Relaxed structures from a DFT study of these cases:
- a regular Si-Si bond with added S near the interface of SiO2 on Si(001) (model 2)
- a regular Si-Si bond near the interface of SiO2 on Si(001) (model 2)

They can include metastable forms and reference structures, such as a clean host or a free molecule. Learned potentials proposed many of the starting structures, and made any amorphous part.

A periodic cell (H6O84SSi167, charge +1, net moment 1 μB), relaxed in r2SCAN:
258
Lattice="12.1738 0 0 0 12.1738 0 0.0833 -0.0539 29.9199" pbc="T T T"
H 12.128 8.185 0.058
Si 9.067 6.956 0.204
Si 7.022 10.75 0.539
Si 4.109 5.255 0.667
O 7.851 7.938 0.665
Si 0.932 0.408 0.812
O 8.603 5.58 0.922
H 3.518 1.238 1.121
Si 10.056 3.012 1.081
O 3.871 6.805 1.065
Si 11.164 7.759 1.088
O 2.041 11.425 1.147
Si 4.904 1.764 1.217
Si 0.02 4.1 1.213
Si 10.906 11.645 1.255
Si 7.312 8.847 1.938
O 2.983 9.103 1.894
Si 6.138 0.057 2.21
Si 8.729 4.595 2.224
Si 1.128 2.337 2.291
Si 4.732 3.763 2.369
Si 3.539 7.654 2.419
Si 9.913 1.154 2.472
Si 12.051 6.069 2.46
Si 10.99 9.657 2.463
Si 2.508 10.567 2.458
Si 6.734 4.28 3.53
Si 5.585 8.008 3.513
Si 7.921 0.668 3.628
Si 9.027 9.193 3.618
Si 4.347 11.503 3.618
Si 2.95 3.009 3.677
Si 1.791 6.676 3.704
Si 10.267 5.461 3.815
Si 0.629 10.223 3.829
Si 11.637 1.816 3.864
Si 6.124 6.13 4.899
Si 3.669 1.17 4.978
Si 7.304 2.484 4.984
Si 9.631 7.352 5.039
Si 4.934 9.723 5.023
Si 8.482 11.001 5.009
Si 2.387 4.839 5.054
Si 0.035 12.111 5.119
Si 10.965 3.658 5.151
Si 1.216 8.429 5.168
Si 5.485 1.837 6.346
Si 4.287 5.481 6.313
Si 1.875 0.571 6.409
Si 9.106 3.038 6.421
Si 7.852 6.708 6.405
Si 11.491 7.888 6.429
Si 3.097 9.093 6.405
Si 6.703 10.373 6.409
Si 10.322 11.548 6.394
Si 0.607 4.271 6.483
Si 6.101 0.031 7.744
Si 4.885 3.661 7.721
Si 9.734 1.2 7.76
Si 1.233 2.401 7.773
Si 8.498 4.876 7.763
Si 12.131 6.089 7.816
Si 3.674 7.271 7.753
Si 7.271 8.537 7.767
Si 10.916 9.733 7.766
Si 2.461 10.926 7.758
Si 7.929 0.608 9.129
Si 11.566 1.787 9.131
Si 3.062 3.031 9.103
Si 6.697 4.251 9.134
Si 1.819 6.713 9.121
Si 5.464 7.916 9.139
Si 9.096 9.129 9.125
Si 0.592 10.341 9.093
Si 4.275 11.583 9.089
Si 10.312 5.461 9.161
Si 2.444 4.864 10.443
Si 3.669 1.2 10.478
Si 7.321 2.417 10.504
Si 10.931 3.609 10.49
Si 6.115 6.098 10.488
Si 9.707 7.319 10.486
Si 1.18 8.544 10.483
Si 4.828 9.771 10.456
Si 8.511 10.953 10.495
Si 12.18 12.131 10.507
Si 5.491 1.793 11.848
Si 0.618 4.223 11.786
Si 4.276 5.471 11.798
Si 2.99 9.207 11.82
Si 6.634 10.409 11.803
Si 1.861 0.548 11.856
Si 9.129 3.027 11.908
Si 7.914 6.764 11.884
Si 11.513 7.934 11.852
Si 10.348 11.515 11.88
Si 3.629 7.346 13.049
Si 1.28 2.409 13.135
Si 12.167 6.07 13.107
Si 9.736 1.15 13.249
Si 4.932 3.651 13.155
Si 7.253 8.646 13.177
Si 8.513 4.939 13.255
Si 10.946 9.71 13.327
Si 2.413 10.933 13.349
Si 6.02 12.145 13.264
Si 1.836 6.687 14.364
Si 5.383 7.978 14.44
Si 11.692 1.668 14.477
Si 3.134 2.977 14.474
Si 10.5 5.172 14.49
Si 7.856 0.57 14.598
Si 6.699 4.298 14.588
Si 8.995 9.377 14.643
Si 0.576 10.305 14.774
Si 4.26 11.489 14.752
Si 8.571 7.293 15.528
Si 2.55 4.895 15.638
Si 5.979 6.192 15.797
Si 7.412 2.472 15.874
Si 11.128 3.419 15.863
Si 1.307 8.351 15.929
Si 3.689 1.255 15.981
Si 12.176 0.051 16.076
Si 4.871 9.572 16.119
Si 8.428 11.083 16.202
S 10.159 6.211 16.472
O 7.33 6.911 16.542
Si 0.788 4.344 17.028
Si 4.043 5.986 17.093
Si 5.588 1.985 17.215
Si 9.37 2.587 17.209
Si 10.107 0.271 17.277
Si 12.005 7.171 17.272
Si 3.253 8.243 17.323
Si 1.853 0.773 17.39
Si 6.736 9.978 17.562
O 0.465 5.786 17.827
O 5.356 3.37 18.043
H 2.27 11.771 18.196
O 6.016 0.873 18.31
O 11.396 8.014 18.474
Si 1.559 2.828 18.59
O 9.161 3.362 18.659
Si 4.277 4.348 18.745
O 2.979 8.555 18.912
Si 6.006 11.614 19.048
O 2.981 3.443 19.128
O 9.991 10.11 19.098
O 8.879 7.801 19.301
Si 7.327 8.375 19.322
Si 10.504 11.615 19.414
O 6.271 7.135 19.489
Si 10.285 8.586 19.493
O 4.514 11.363 19.634
O 0.515 2.836 19.827
O 12.074 11.675 19.858
O 4.911 4.932 20.105
Si 8.926 3.18 20.261
O 7.049 11.671 20.289
O 7.93 1.935 20.498
Si 2.946 8.327 20.526
H 7.202 9.175 20.56
O 9.639 -0.034 20.678
Si 5.409 6.369 20.654
O 2.325 0.018 20.823
O 10.984 8.589 20.932
O 10.339 2.844 20.961
O 8.264 4.47 20.985
O 4.089 7.261 20.98
O 1.451 7.891 20.956
Si 3.656 11.268 20.999
Si 8.125 0.427 21.05
Si 11.916 2.697 21.237
O 3.252 9.729 21.247
Si 0.752 12.064 21.2
Si 12.198 7.86 21.727
O 0.153 1.251 21.826
O 11.735 6.317 21.786
O 6.349 6.005 21.926
O 4.569 11.732 22.235
O 0.153 3.808 22.312
Si 7.356 4.779 22.312
O 0.65 10.896 22.28
H 7.941 0.331 22.498
O 6.581 3.415 22.744
Si 12.029 5.25 22.955
O 0.074 8.58 23.183
O 8.262 5.213 23.585
Si 12.211 10.16 23.567
O 1.168 5.774 23.714
Si 4.594 0.016 23.783
O 4.955 1.584 23.765
O 10.71 10.729 23.786
O 10.829 5.279 24.015
Si 6.116 2.642 24.097
O 3.13 11.903 24.411
Si 9.438 4.777 24.62
O 5.706 11.407 24.637
O 9.558 3.163 24.727
O 7.338 1.841 24.812
O 8.202 10.642 24.764
O 0.968 10.45 24.864
O 3.247 5.205 25.016
O 5.611 6.357 24.953
O 6.317 8.884 24.951
Si 9.725 11.086 25.024
O 5.512 3.748 25.095
O 9.674 0.529 25.227
Si 1.664 5.397 25.192
Si 8.838 1.904 25.437
Si 6.725 10.394 25.352
Si 4.755 5.099 25.505
Si 2.383 10.958 25.485
O 0.98 3.973 25.608
Si 6.052 7.604 25.882
O 3.322 9.699 25.875
O 9.214 5.451 26.076
O 1.288 6.619 26.191
O 10.302 10.167 26.22
O 2.918 2.441 26.554
O 7.391 7.247 26.713
O 0.453 1.552 26.814
Si 1.385 2.903 26.765
O 4.866 7.907 26.938
O 2.137 11.738 26.876
O 8.758 2.222 27.017
O 6.676 10.54 26.983
O 4.738 5.166 27.121
H 3.633 2.647 27.166
Si 8.286 6.026 27.273
Si 3.735 8.995 27.284
O 12.018 8.499 27.492
Si 1.094 7.43 27.583
Si 11.123 9.868 27.569
Si 0.897 0.224 27.666
O 7.313 4.817 27.765
O 11.993 11.209 27.849
O 2.427 8.296 27.927
O 5.437 2.922 28.08
O 1.154 3.688 28.145
Si 5.778 4.514 28.156
O 5.502 0.297 28.264
O 4.414 10.059 28.315
Si 5.829 10.87 28.355
O 9.279 0.149 28.493
Si 8.871 1.717 28.532
O 9.158 6.599 28.518
O 0.918 6.278 28.727
O 9.999 9.78 28.76
Si 5.862 1.677 29.041
O 1.273 0.735 29.162
O 7.456 1.817 29.303
Si 1.313 4.789 29.293
O 9.876 2.648 29.391
O 5.496 5.129 29.616
Si 9.388 11.089 29.58
O 2.882 4.729 29.755

A periodic cell (H6O84SSi167, charge +1, net moment 1 μB), relaxed in r2SCAN:
258
Lattice="12.1738 0 0 0 12.1738 0 0.0833 -0.0539 29.9199" pbc="T T T"
H 12.106 8.166 0.058
Si 9.049 6.939 0.204
Si 7.024 10.745 0.528
Si 4.09 5.229 0.652
O 7.832 7.924 0.656
Si 0.914 0.41 0.825
O 8.579 5.566 0.927
O 3.825 6.777 1.049
H 3.507 1.222 1.096
Si 10.05 3.001 1.09
Si 11.14 7.743 1.086
O 2.017 11.413 1.138
Si 4.893 1.748 1.199
Si 0.012 4.086 1.208
Si 10.892 11.64 1.26
Si 7.291 8.836 1.922
O 2.951 9.08 1.883
Si 6.125 0.042 2.196
Si 8.71 4.577 2.224
Si 1.111 2.328 2.304
Si 4.717 3.742 2.358
Si 3.51 7.63 2.401
Si 2.485 10.549 2.443
Si 9.892 1.139 2.48
Si 12.028 6.052 2.455
Si 10.961 9.641 2.455
Si 6.714 4.254 3.526
Si 5.562 7.98 3.495
Si 7.899 0.649 3.628
Si 8.999 9.172 3.616
Si 4.332 11.481 3.6
Si 2.94 2.99 3.672
Si 1.763 6.652 3.7
Si 10.246 5.441 3.815
Si 0.601 10.207 3.82
Si 11.618 1.804 3.871
Si 6.1 6.107 4.886
Si 3.653 1.143 4.964
Si 7.278 2.46 4.985
Si 2.366 4.815 5.044
Si 9.603 7.33 5.031
Si 4.902 9.69 4.996
Si 8.452 10.977 5.005
Si 0.015 12.087 5.117
Si 10.941 3.64 5.157
Si 1.187 8.407 5.152
Si 5.458 1.809 6.342
Si 4.258 5.459 6.302
Si 1.866 0.547 6.4
Si 9.077 3.018 6.421
Si 7.818 6.688 6.402
Si 11.457 7.87 6.421
Si 3.063 9.072 6.387
Si 6.665 10.339 6.392
Si 10.299 11.524 6.388
Si 0.586 4.252 6.479
Si 9.708 1.171 7.75
Si 4.849 3.634 7.707
Si 3.64 7.25 7.732
Si 6.054 12.156 7.727
Si 1.219 2.373 7.758
Si 8.464 4.856 7.758
Si 12.107 6.072 7.801
Si 7.239 8.515 7.763
Si 10.891 9.71 7.762
Si 2.439 10.892 7.753
Si 7.89 0.548 9.088
Si 11.554 1.757 9.108
Si 3.031 3.011 9.103
Si 6.646 4.229 9.12
Si 10.278 5.446 9.145
Si 1.785 6.705 9.105
Si 5.414 7.902 9.123
Si 9.067 9.113 9.122
Si 0.571 10.326 9.087
Si 4.246 11.543 9.102
Si 7.255 2.348 10.428
Si 10.915 3.579 10.446
Si 2.396 4.854 10.425
Si 3.613 1.16 10.474
Si 6.047 6.083 10.464
Si 9.683 7.301 10.476
Si 1.163 8.531 10.475
Si 4.824 9.733 10.489
Si 8.499 10.933 10.501
Si 12.156 12.108 10.508
Si 5.451 1.73 11.815
Si 9.079 2.913 11.776
Si 0.566 4.237 11.774
Si 4.203 5.469 11.795
Si 7.858 6.715 11.832
Si 11.493 7.941 11.835
Si 2.961 9.196 11.834
Si 6.663 10.342 11.836
Si 1.813 0.539 11.883
Si 10.339 11.5 11.895
Si 8.438 4.773 13.016
Si 1.211 2.427 13.13
Si 4.849 3.593 13.08
Si 12.058 6.062 13.095
Si 3.556 7.333 13.093
Si 9.717 1.149 13.237
Si 7.296 8.567 13.224
Si 10.93 9.695 13.339
Si 6.017 12.099 13.258
Si 2.39 10.917 13.377
Si 6.651 4.207 14.425
Si 10.192 5.402 14.377
Si 1.704 6.718 14.396
Si 5.371 7.973 14.422
Si 11.586 1.878 14.515
Si 3.074 2.979 14.457
Si 7.86 0.514 14.59
Si 9.082 9.177 14.739
Si 0.54 10.332 14.801
Si 4.264 11.47 14.759
Si 2.543 4.929 15.609
Si 6.072 6.127 15.63
Si 9.094 7.005 15.712
Si 7.398 2.461 15.8
Si 10.974 3.736 15.859
Si 12.14 0.166 16.026
Si 3.683 1.257 15.961
Si 1.153 8.336 16.034
Si 4.881 9.539 16.134
O 7.547 6.657 16.176
Si 8.482 11.012 16.188
Si 0.756 4.44 17.013
Si 4.128 5.991 17
Si 5.603 1.99 17.178
Si 9.33 2.645 17.176
Si 10.097 0.336 17.257
Si 3.22 8.215 17.299
Si 1.835 0.81 17.359
S 9.969 6.358 17.514
Si 11.93 7.17 17.597
Si 6.788 9.934 17.573
O 0.642 5.838 17.924
O 5.376 3.341 18.056
O 6.119 0.853 18.209
H 2.215 11.801 18.173
Si 1.556 2.88 18.522
O 9.049 3.33 18.655
Si 4.305 4.381 18.684
O 11.714 8.025 18.95
O 2.983 8.505 18.901
O 2.975 3.516 19.047
O 10.302 10.182 18.992
Si 6.055 11.624 19.003
Si 10.609 11.719 19.392
O 6.461 7.107 19.52
Si 7.398 8.455 19.47
O 4.558 11.481 19.609
O 8.989 8.114 19.73
Si 10.481 8.759 19.715
O 0.534 2.887 19.775
O 12.154 11.88 19.894
O 4.927 4.99 20.042
O 7.103 11.667 20.239
Si 8.915 3.162 20.264
Si 3.015 8.363 20.522
O 7.944 1.918 20.583
Si 5.486 6.391 20.627
H 6.96 9.252 20.634
O 9.677 12.111 20.661
O 2.403 0.128 20.853
O 10.362 2.825 20.891
O 8.293 4.464 21.002
O 4.21 7.344 20.952
Si 3.713 11.344 20.979
Si 8.167 0.389 21.052
O 1.564 7.93 21.084
Si 0.83 0.043 21.246
Si 11.941 2.796 21.187
O 11.138 8.95 21.172
O 3.304 9.804 21.168
O 0.258 1.418 21.875
O 6.36 5.989 21.935
O 11.692 6.553 21.876
Si 0.139 8.044 21.851
O 0.106 4 22.178
O 4.624 11.741 22.244
Si 7.378 4.779 22.318
O 0.723 11.065 22.348
H 7.979 0.222 22.494
O 6.602 3.419 22.749
Si 12.008 5.385 22.935
O 0.285 8.72 23.323
O 8.271 5.217 23.6
Si 0.113 10.306 23.625
O 1.17 5.823 23.71
Si 4.644 0.032 23.787
O 4.989 1.6 23.771
O 10.751 10.792 23.799
O 10.835 5.324 24.025
Si 6.142 2.659 24.104
O 3.191 11.949 24.448
Si 9.456 4.793 24.625
O 5.755 11.423 24.644
O 9.595 3.18 24.738
O 7.366 1.864 24.822
O 8.243 10.64 24.778
O 5.608 6.367 24.944
O 6.343 8.891 24.943
O 3.25 5.203 24.996
O 0.97 10.651 24.959
Si 9.758 11.111 25.035
O 5.533 3.762 25.102
Si 1.667 5.403 25.173
O 9.69 0.548 25.256
Si 8.863 1.927 25.446
Si 6.762 10.396 25.351
Si 4.755 5.106 25.494
Si 2.43 11.047 25.543
O 0.975 3.976 25.573
Si 6.058 7.611 25.869
O 3.313 9.739 25.9
O 9.222 5.453 26.087
O 1.306 6.603 26.207
O 10.341 10.188 26.227
O 2.924 2.507 26.537
Si 1.376 2.921 26.742
O 7.388 7.246 26.714
O 0.467 1.554 26.808
O 4.868 7.922 26.918
O 8.772 2.247 27.027
O 6.698 10.529 26.986
O 2.228 11.812 26.954
O 4.733 5.176 27.113
H 3.615 2.634 27.194
Si 8.281 6.023 27.27
Si 3.741 9.004 27.287
O 12.041 8.499 27.497
Si 1.113 7.426 27.588
Si 11.162 9.877 27.569
Si 0.926 0.248 27.686
O 7.307 4.817 27.766
O 2.445 8.291 27.936
O 12.052 11.204 27.861
O 5.433 2.92 28.073
O 1.112 3.705 28.118
Si 5.769 4.514 28.144
O 5.516 0.293 28.25
O 4.432 10.052 28.328
Si 5.844 10.867 28.346
O 9.282 0.149 28.487
Si 8.874 1.719 28.531
O 9.151 6.589 28.521
O 0.93 6.285 28.747
O 10.03 9.788 28.757
Si 5.866 1.674 29.027
O 1.247 0.781 29.189
O 7.457 1.816 29.301
Si 1.302 4.781 29.282
O 9.879 2.637 29.403
O 5.482 5.12 29.61
Si 9.396 11.087 29.567
O 2.871 4.684 29.74

A periodic cell (H6O84SSi167, charge +1, net moment 1 μB), relaxed in r2SCAN:
258
Lattice="12.1738 0 0 0 12.1738 0 0.0833 -0.0539 29.9199" pbc="T T T"
H 12.144 8.185 0.059
Si 9.077 6.963 0.196
Si 7.03 10.756 0.536
Si 4.112 5.25 0.656
O 7.858 7.933 0.672
Si 0.929 0.406 0.823
O 8.625 5.575 0.899
H 3.518 1.242 1.111
Si 10.057 3.008 1.08
O 3.878 6.803 1.054
Si 11.174 7.757 1.083
O 2.044 11.423 1.141
Si 4.905 1.768 1.207
Si 0.023 4.09 1.202
Si 10.909 11.638 1.266
Si 7.316 8.849 1.937
O 2.985 9.1 1.886
Si 6.139 0.061 2.205
Si 8.733 4.599 2.211
Si 1.129 2.336 2.295
Si 4.733 3.763 2.364
Si 3.544 7.649 2.408
Si 9.913 1.152 2.474
Si 12.057 6.062 2.45
Si 10.996 9.649 2.467
Si 2.513 10.564 2.451
Si 6.736 4.282 3.522
Si 5.587 8.008 3.508
Si 7.921 0.667 3.626
Si 9.03 9.192 3.618
Si 4.35 11.501 3.612
Si 2.955 3.008 3.676
Si 1.796 6.672 3.696
Si 10.27 5.461 3.806
Si 0.636 10.222 3.826
Si 11.638 1.815 3.867
Si 6.126 6.13 4.893
Si 3.673 1.168 4.973
Si 7.306 2.487 4.979
Si 9.634 7.35 5.035
Si 4.936 9.722 5.017
Si 8.485 11.001 5.008
Si 10.964 3.659 5.148
Si 2.389 4.837 5.05
Si 0.041 12.109 5.119
Si 1.222 8.425 5.161
Si 5.488 1.836 6.343
Si 4.289 5.481 6.309
Si 1.882 0.569 6.408
Si 9.107 3.039 6.421
Si 7.853 6.707 6.401
Si 11.495 7.888 6.422
Si 3.099 9.092 6.4
Si 6.704 10.37 6.405
Si 10.326 11.547 6.392
Si 0.607 4.271 6.48
Si 6.102 0.026 7.741
Si 4.885 3.66 7.716
Si 3.677 7.272 7.748
Si 9.737 1.198 7.757
Si 1.236 2.399 7.769
Si 8.496 4.877 7.762
Si 12.134 6.091 7.81
Si 7.273 8.536 7.764
Si 10.921 9.732 7.762
Si 2.467 10.923 7.758
Si 7.932 0.601 9.124
Si 11.572 1.78 9.129
Si 3.062 3.031 9.099
Si 6.691 4.253 9.132
Si 1.821 6.717 9.116
Si 5.464 7.918 9.136
Si 9.1 9.129 9.12
Si 0.596 10.341 9.09
Si 4.281 11.577 9.092
Si 10.313 5.465 9.152
Si 2.446 4.868 10.436
Si 3.664 1.196 10.474
Si 7.316 2.411 10.49
Si 10.941 3.613 10.474
Si 6.103 6.1 10.487
Si 9.711 7.322 10.482
Si 1.187 8.548 10.481
Si 4.839 9.767 10.469
Si 8.519 10.948 10.496
Si 12.18 12.124 10.513
Si 5.487 1.786 11.837
Si 0.623 4.229 11.777
Si 4.266 5.477 11.805
Si 11.517 7.942 11.848
Si 2.995 9.204 11.828
Si 6.657 10.393 11.816
Si 1.862 0.54 11.861
Si 9.137 3.011 11.875
Si 7.914 6.753 11.87
Si 10.349 11.502 11.893
Si 1.278 2.412 13.123
Si 4.926 3.645 13.142
Si 12.166 6.078 13.093
Si 3.614 7.347 13.075
Si 9.737 1.155 13.238
Si 8.5 4.896 13.191
Si 7.251 8.614 13.189
Si 6.023 12.143 13.257
Si 10.939 9.692 13.352
Si 2.415 10.925 13.362
Si 10.458 5.215 14.437
Si 1.808 6.703 14.389
Si 5.384 7.983 14.449
Si 11.682 1.7 14.466
Si 3.131 2.976 14.462
Si 7.845 0.617 14.582
Si 6.699 4.302 14.556
Si 8.971 9.341 14.652
Si 0.572 10.302 14.79
Si 4.271 11.487 14.756
Si 2.548 4.894 15.624
Si 11.098 3.47 15.83
Si 6.008 6.189 15.769
Si 7.407 2.504 15.867
Si 3.692 1.258 15.974
Si 1.274 8.351 15.993
Si 12.173 0.074 16.059
Si 4.879 9.567 16.136
Si 8.432 11.126 16.145
S 10.13 6.277 16.39
Si 8.607 7.839 16.423
O 7.334 6.829 16.557
Si 0.781 4.326 16.995
Si 4.06 5.973 17.066
Si 5.59 1.994 17.207
Si 9.369 2.616 17.194
Si 10.106 0.299 17.256
Si 11.957 7.122 17.312
Si 3.26 8.227 17.331
Si 1.857 0.763 17.378
Si 6.776 9.972 17.558
O 0.473 5.751 17.819
O 5.359 3.355 18.069
H 2.268 11.751 18.173
O 6.039 0.862 18.275
Si 1.554 2.817 18.56
O 9.175 3.386 18.649
O 11.294 7.827 18.58
Si 4.269 4.35 18.735
O 3.01 8.525 18.929
O 10.108 10.1 19.007
Si 6.019 11.617 19.034
O 2.964 3.451 19.104
Si 7.259 8.429 19.445
Si 10.539 11.621 19.38
O 6.26 7.136 19.524
O 8.821 7.916 19.567
Si 10.288 8.607 19.565
O 4.528 11.368 19.619
O 0.501 2.836 19.789
O 12.099 11.719 19.855
O 4.88 4.937 20.105
Si 8.938 3.181 20.247
O 7.055 11.673 20.278
O 7.956 1.922 20.464
Si 2.963 8.328 20.544
H 6.978 9.236 20.65
O 9.646 12.09 20.648
Si 5.394 6.356 20.677
O 2.346 0.032 20.819
Si 8.148 0.419 21.028
O 10.344 2.833 20.956
O 8.271 4.462 20.981
O 4.091 7.261 21.028
O 1.467 7.907 20.981
O 11.038 8.706 20.976
Si 3.672 11.277 20.988
Si 11.927 2.721 21.213
O 3.27 9.741 21.242
Si 0.771 12.098 21.201
O 0.189 1.293 21.828
O 11.708 6.388 21.81
Si 12.22 7.915 21.761
O 6.343 5.977 21.937
O 4.587 11.738 22.226
O 0.161 3.866 22.253
Si 7.363 4.76 22.31
O 0.66 10.943 22.295
H 7.973 0.334 22.478
O 6.599 3.386 22.727
Si 12.025 5.285 22.941
O 0.122 8.624 23.222
O 8.261 5.195 23.587
Si 12.22 10.208 23.584
O 1.167 5.793 23.706
Si 4.611 0.018 23.773
O 4.958 1.587 23.768
O 10.709 10.749 23.793
O 10.828 5.269 24.002
Si 6.126 2.64 24.093
O 3.15 11.915 24.415
Si 9.441 4.778 24.626
O 5.717 11.411 24.633
O 7.343 1.835 24.809
O 9.562 3.166 24.764
O 8.204 10.631 24.774
O 5.575 6.362 24.949
O 6.297 8.887 24.946
O 0.957 10.524 24.892
O 3.234 5.17 25.026
Si 9.723 11.088 25.035
O 5.533 3.76 25.075
O 9.668 0.528 25.247
Si 1.656 5.406 25.185
Si 6.723 10.389 25.355
Si 8.831 1.903 25.456
Si 4.746 5.085 25.511
Si 2.384 11.002 25.501
O 0.924 4.007 25.607
Si 6.03 7.603 25.876
O 3.289 9.733 25.918
O 9.224 5.482 26.068
O 1.308 6.637 26.18
O 10.305 10.163 26.224
O 2.863 2.508 26.403
H 3.241 1.694 26.743
Si 1.325 2.902 26.726
O 7.377 7.258 26.699
O 0.387 1.555 26.838
O 4.846 7.916 26.933
O 2.164 11.853 26.866
O 8.727 2.208 27.036
O 6.663 10.538 26.985
O 4.763 5.165 27.123
Si 8.291 6.053 27.265
Si 3.721 8.998 27.307
O 12.01 8.473 27.484
Si 1.095 7.418 27.584
Si 11.128 9.844 27.567
Si 0.869 0.233 27.677
O 7.338 4.844 27.774
O 12.038 11.163 27.836
O 2.417 8.295 27.95
O 5.551 2.912 28.067
O 1.169 3.664 28.128
Si 5.804 4.505 28.151
O 5.473 0.294 28.259
O 4.41 10.054 28.338
Si 5.823 10.871 28.362
O 9.343 0.133 28.48
Si 8.882 1.688 28.542
O 9.165 6.639 28.504
O 0.912 6.253 28.71
O 10.015 9.767 28.767
Si 5.884 1.667 29.038
O 1.251 0.739 29.169
O 7.479 1.707 29.341
Si 1.318 4.766 29.277
O 9.87 2.644 29.392
O 5.501 5.114 29.613
Si 9.406 11.082 29.579
O 2.88 4.727 29.755
